Hexagonal ScTl2P2As from first principles

ScTl2P2As was built from ScIn2P2As (P-6m2; itself a randomly generated crystal) by replacing In by Tl.

Structure relaxed by PBE+D3(BJ) in the program VASP. Also run on that structure: r2SCAN (VASP).

Computing times, on virtual CPUs of a shared server
Method | k-points | One run
PBE+D3(BJ) (VASP) | 10×10×4 | 2.2 min on 1 CPU
r2SCAN (VASP) | 10×10×4 | 8.6 min on 2 CPUs
One run is the wall time to compute the 6-atom cell from scratch, at fixed geometry with those k-points, plus any analysis of its bands, orbitals and charges, which differs between methods.

A machine-learned potential finds that this structure, once disturbed, distorts and gains at least 346 meV per atom. The density of states is a broadened average over interpolated bands, and can be 20% or more from the value at the Fermi level itself. The formation energy's elemental references include orthorhombic P.

The crystal is hexagonal, P-6m2 (No. 187), with a = 4.512 Å, c = 9.556 Å. Its sites are P 2i (2/3, 1/3, 0.215); Sc 1f (2/3, 1/3, 1/2); As 1b (0, 0, 1/2); Tl 2g (0, 0, 0.182).

In PBE+D3(BJ) it is unstable against its elements.

Method | Formation energy (eV/atom) | Volume per atom (Å³) | Density of states at E_F (states/eV per atom)
PBE+D3(BJ) | 0.024 | 28.07 | 0.28
r2SCAN | n/a | n/a | 0.22

It has no band gap in PBE+D3(BJ).